Relaxed structures from a DFT study of Ta on Ru's site in Ru (P63/mmc)

They can include metastable forms and reference structures, such as a clean host or a free molecule. Learned potentials proposed many of the starting structures, and made any amorphous part.

A periodic cell (Ru215Ta), relaxed in r2SCAN:
216
Lattice="12.1703 -7.0265 0 0 -14.0531 0 0 0 -17.0541" pbc="T T T"
Ru 5.41 -17.174 -15.988
Ru 8.115 -17.177 -15.988
Ru 10.794 -17.154 -15.988
Ru 4.056 -14.833 -15.988
Ru 6.76 -14.836 -15.988
Ru 9.463 -14.825 -15.988
Ta 0 -12.492 -15.988
Ru 2.735 -12.482 -15.988
Ru 5.418 -12.494 -15.988
Ru 8.114 -12.492 -15.988
Ru 10.82 -12.492 -15.988
Ru 4.055 -10.15 -15.988
Ru 9.459 -10.156 -15.988
Ru 1.376 -10.127 -15.988
Ru 6.761 -10.147 -15.988
Ru 0 -7.809 -15.988
Ru 2.707 -7.798 -15.988
Ru 5.41 -7.809 -15.988
Ru 8.115 -7.807 -15.988
Ru 10.811 -7.839 -15.988
Ru 1.35 -5.465 -15.988
Ru 4.057 -5.465 -15.988
Ru 6.752 -5.467 -15.988
Ru 9.435 -5.456 -15.988
Ru 0 -3.121 -15.988
Ru 2.711 -3.13 -15.988
Ru 1.36 -0.812 -15.988
Ru 9.47 -17.959 -13.856
Ru 5.407 -15.613 -13.856
Ru 8.113 -15.614 -13.856
Ru 10.815 -15.611 -13.851
Ru 4.061 -13.272 -13.851
Ru 6.767 -13.274 -13.854
Ru 9.464 -13.266 -13.854
Ru 2.7 -10.933 -13.856
Ru 5.409 -10.93 -13.856
Ru 8.109 -10.934 -13.854
Ru 10.818 -10.931 -13.856
Ru 1.355 -8.584 -13.851
Ru 4.057 -8.588 -13.856
Ru 6.763 -8.587 -13.856
Ru 9.464 -8.592 -13.851
Ru 0 -6.248 -13.856
Ru 2.706 -6.24 -13.854
Ru 5.403 -6.248 -13.854
Ru 8.109 -6.245 -13.851
Ru 1.352 -3.904 -13.856
Ru 4.061 -3.908 -13.854
Ru 6.761 -3.903 -13.856
Ru 0 -1.556 -13.856
Ru 2.706 -1.566 -13.851
Ru 1.371 -13.283 -13.828
Ru 0 -10.909 -13.828
Ru 10.799 -6.257 -13.828
Ru 9.458 -19.511 -11.712
Ru 5.409 -17.174 -11.724
Ru 8.114 -17.176 -11.725
Ru 10.808 -17.173 -11.712
Ru 4.057 -14.834 -11.721
Ru 6.76 -14.835 -11.724
Ru 9.464 -14.831 -11.722
Ru 0 -12.492 -11.735
Ru 2.712 -12.484 -11.712
Ru 5.412 -12.491 -11.722
Ru 8.114 -12.492 -11.724
Ru 10.82 -12.492 -11.724
Ru 9.464 -10.152 -11.722
Ru 1.362 -10.147 -11.712
Ru 4.057 -10.15 -11.725
Ru 6.761 -10.148 -11.724
Ru 0 -7.807 -11.721
Ru 2.706 -7.805 -11.722
Ru 5.41 -7.808 -11.724
Ru 8.113 -7.807 -11.721
Ru 10.821 -7.817 -11.712
Ru 1.351 -5.466 -11.724
Ru 4.057 -5.465 -11.724
Ru 6.758 -5.465 -11.722
Ru 0 -3.123 -11.725
Ru 2.706 -3.126 -11.722
Ru 1.349 -0.791 -11.712
Ru 9.466 -17.957 -9.592
Ru 5.41 -15.615 -9.592
Ru 8.113 -15.614 -9.592
Ru 10.817 -15.612 -9.589
Ru 1.352 -13.272 -9.592
Ru 4.06 -13.273 -9.589
Ru 6.762 -13.273 -9.592
Ru 9.466 -13.271 -9.592
Ru 0 -10.93 -9.592
Ru 2.704 -10.93 -9.592
Ru 5.409 -10.93 -9.592
Ru 8.113 -10.93 -9.592
Ru 10.818 -10.931 -9.592
Ru 1.353 -8.585 -9.589
Ru 4.057 -8.588 -9.592
Ru 6.761 -8.588 -9.592
Ru 9.464 -8.59 -9.589
Ru 0 -6.245 -9.592
Ru 2.704 -6.245 -9.592
Ru 5.408 -6.247 -9.592
Ru 8.11 -6.246 -9.589
Ru 10.818 -6.246 -9.592
Ru 1.352 -3.904 -9.592
Ru 4.058 -3.904 -9.592
Ru 6.761 -3.904 -9.592
Ru 0 -1.561 -9.592
Ru 2.706 -1.564 -9.589
Ru 8.113 -17.176 -7.461
Ru 10.816 -17.176 -7.461
Ru 4.058 -14.834 -7.461
Ru 6.761 -14.834 -7.461
Ru 9.465 -14.833 -7.461
Ru 0 -12.492 -7.461
Ru 2.706 -12.49 -7.461
Ru 5.41 -12.492 -7.461
Ru 8.114 -12.492 -7.461
Ru 10.818 -12.492 -7.461
Ru 9.465 -10.15 -7.461
Ru 1.354 -10.149 -7.461
Ru 4.057 -10.149 -7.461
Ru 6.761 -10.149 -7.461
Ru 0 -7.806 -7.461
Ru 2.705 -7.806 -7.461
Ru 5.409 -7.807 -7.461
Ru 8.113 -7.808 -7.461
Ru 10.819 -7.809 -7.461
Ru 1.352 -5.465 -7.461
Ru 4.057 -5.465 -7.461
Ru 6.76 -5.465 -7.461
Ru 9.465 -5.463 -7.461
Ru 0 -3.123 -7.461
Ru 2.705 -3.124 -7.461
Ru 5.409 -3.123 -7.461
Ru 1.351 -0.782 -7.461
Ru 9.466 -17.957 -5.331
Ru 5.41 -15.615 -5.331
Ru 8.113 -15.614 -5.33
Ru 10.817 -15.612 -5.333
Ru 1.352 -13.272 -5.33
Ru 4.06 -13.273 -5.333
Ru 6.762 -13.273 -5.33
Ru 9.466 -13.271 -5.33
Ru 0 -10.93 -5.33
Ru 2.704 -10.93 -5.331
Ru 5.409 -10.93 -5.33
Ru 8.113 -10.93 -5.33
Ru 10.818 -10.931 -5.33
Ru 1.353 -8.585 -5.333
Ru 4.057 -8.588 -5.33
Ru 6.761 -8.588 -5.331
Ru 9.464 -8.59 -5.333
Ru 0 -6.245 -5.331
Ru 2.704 -6.245 -5.33
Ru 5.408 -6.247 -5.33
Ru 8.11 -6.246 -5.333
Ru 10.818 -6.246 -5.33
Ru 1.352 -3.904 -5.33
Ru 4.058 -3.904 -5.33
Ru 6.761 -3.904 -5.33
Ru 0 -1.561 -5.331
Ru 2.706 -1.564 -5.333
Ru 9.458 -19.511 -3.211
Ru 5.409 -17.174 -3.198
Ru 8.114 -17.176 -3.198
Ru 10.808 -17.173 -3.211
Ru 4.057 -14.834 -3.201
Ru 6.76 -14.835 -3.198
Ru 9.464 -14.831 -3.2
Ru 0 -12.492 -3.187
Ru 2.712 -12.484 -3.211
Ru 5.412 -12.491 -3.2
Ru 8.114 -12.492 -3.199
Ru 10.82 -12.492 -3.198
Ru 9.464 -10.152 -3.2
Ru 1.362 -10.147 -3.211
Ru 4.057 -10.15 -3.198
Ru 6.761 -10.148 -3.198
Ru 0 -7.807 -3.201
Ru 2.706 -7.805 -3.2
Ru 5.41 -7.808 -3.198
Ru 8.113 -7.807 -3.201
Ru 10.821 -7.817 -3.211
Ru 1.351 -5.466 -3.198
Ru 4.057 -5.465 -3.199
Ru 6.758 -5.465 -3.2
Ru 0 -3.123 -3.198
Ru 2.706 -3.126 -3.2
Ru 1.349 -0.791 -3.211
Ru 9.47 -17.959 -1.066
Ru 5.407 -15.613 -1.067
Ru 8.113 -15.614 -1.067
Ru 10.815 -15.611 -1.072
Ru 1.371 -13.283 -1.094
Ru 4.061 -13.272 -1.072
Ru 6.767 -13.274 -1.068
Ru 9.464 -13.266 -1.068
Ru 0 -10.909 -1.094
Ru 2.7 -10.933 -1.066
Ru 5.409 -10.93 -1.067
Ru 8.109 -10.934 -1.068
Ru 10.818 -10.931 -1.067
Ru 1.355 -8.584 -1.072
Ru 4.057 -8.588 -1.067
Ru 6.763 -8.587 -1.067
Ru 9.464 -8.592 -1.072
Ru 10.799 -6.257 -1.094
Ru 0 -6.248 -1.067
Ru 2.706 -6.24 -1.068
Ru 5.403 -6.248 -1.068
Ru 8.109 -6.245 -1.072
Ru 1.352 -3.904 -1.067
Ru 4.061 -3.908 -1.068
Ru 6.761 -3.903 -1.067
Ru 0 -1.556 -1.066
Ru 2.706 -1.566 -1.072
